Relaxed crystal structures

Cs2MnBr4 (Cmc21), relaxed in r2SCAN+U+rVV10:
{"group": "Cmc2_1", "cell": {"a": 8.774, "b": 13.844, "c": 9.713}, "sites": [["Cs", "4a", 0, 0.0316, 0.425], ["Cs", "4a", 0, 0.3615, 0.8475], ["Mn", "4a", 0, 0.333, 0.2623], ["Br", "4a", 0, 0.2837, 0.506], ["Br", "4a", 0, 0.1828, 0.119], ["Br", "8b", 0.2212, 0.4377, 0.1902]]}

Cs2MnBr5 (I4mm), relaxed in r2SCAN+U+rVV10:
{"group": "I4mm", "cell": {"a": 7.624, "c": 10.28}, "sites": [["Cs", "4b", 0, 0.5, 0.25], ["Mn", "2a", 0, 0, 0.0372], ["Br", "8c", 0.2271, 0.2271, 0.9969], ["Br", "2a", 0, 0, 0.2827]]}

MnZrBr6 (R-3), relaxed in r2SCAN+U+rVV10:
{"group": "R-3", "cell": {"a": 6.584, "c": 18.121}, "sites": [["Mn", "3a", 0, 0, 0], ["Zr", "3b", 0, 0, 0.5], ["Br", "18f", 0.3346, 0.339, 0.0838]]}

MnZrBr6 (R3), relaxed in r2SCAN+U+rVV10:
{"group": "R3", "cell": {"a": 6.665, "c": 18.713}, "sites": [["Mn", "3a", 0, 0, 0], ["Zr", "3a", 0, 0, 0.3326], ["Br", "9b", 0.3233, 0.34, 0.0812], ["Br", "9b", 0.0175, 0.3384, 0.9177]]}

MnThBr6 (R3), relaxed in r2SCAN+U+rVV10:
{"group": "R3", "cell": {"a": 6.93, "c": 19.088}, "sites": [["Mn", "3a", 0, 0, 0], ["Th", "3a", 0, 0, 0.3325], ["Br", "9b", 0.3138, 0.3181, 0.0831], ["Br", "9b", 1.0005, 0.3159, 0.9167]]}

MnTeBr6 (R3), relaxed in r2SCAN+U+rVV10:
{"group": "R3", "cell": {"a": 6.753, "c": 18.787}, "sites": [["Mn", "3a", 0, 0, 0], ["Te", "3a", 0, 0, 0.3325], ["Br", "9b", 0.3215, 0.3308, 0.0824], ["Br", "9b", 0.0098, 0.3279, 0.9164]]}

MnPoBr6 (R3), relaxed in r2SCAN+U+rVV10:
{"group": "R3", "cell": {"a": 6.825, "c": 18.877}, "sites": [["Mn", "3a", 0, 0, 0], ["Po", "3a", 0, 0, 0.3326], ["Br", "9b", 0.3184, 0.325, 0.083], ["Br", "9b", 0.0059, 0.3223, 0.9161]]}

MnPoBr6 (R-3), relaxed in r2SCAN+U+rVV10:
{"group": "R-3", "cell": {"a": 11.635, "c": 6.917}, "sites": [["Mn", "3a", 0, 0, 0], ["Po", "3b", 0, 0, 0.5], ["Br", "18f", 0.1832, -0.0007, 0.2425]]}

MnThBr6 (R3), relaxed in r2SCAN:
{"group": "R3", "cell": {"a": 7.027, "c": 19.861}, "sites": [["Mn", "3a", 0, 0, 0], ["Th", "3a", 0, 0, 0.333], ["Br", "9b", 0.3056, 0.317, 0.0799], ["Br", "9b", 0.0095, 0.3161, 0.92]]}

MnPoBr6 (P-31c), relaxed in r2SCAN+U+rVV10:
{"group": "P-31c", "cell": {"a": 6.82, "c": 12.624}, "sites": [["Mn", "2c", "1/3", "2/3", 0.25], ["Po", "2a", 0, 0, 0.25], ["Br", "12i", 0.3274, 0.3434, 0.3747]]}

MnPoBr6 (C2), relaxed in r2SCAN+U+rVV10:
{"group": "C2", "cell": {"a": 6.833, "b": 11.821, "c": 6.706, "beta": 109.46}, "sites": [["Mn", "2a", 0, 0.1667, 0], ["Po", "2a", 0, 0.8337, 0], ["Br", "4c", 0.2347, 0.005, 0.2524], ["Br", "4c", 0.2459, 0.3255, 0.2478], ["Br", "4c", 0.7598, 0.1697, 0.2477]]}

MnPoBr6 (Fdd2), relaxed in r2SCAN+U+rVV10:
{"group": "Fdd2", "cell": {"a": 7.778, "b": 11.122, "c": 23.613}, "sites": [["Mn", "8a", 0, 0, 0.0833], ["Po", "8a", 0, 0, 0.9169], ["Br", "16b", 0.2451, -0.0004, 0.0025], ["Br", "16b", -0.0011, 0.2494, 0.9127], ["Br", "16b", 0.0058, 0.7578, 0.0849]]}
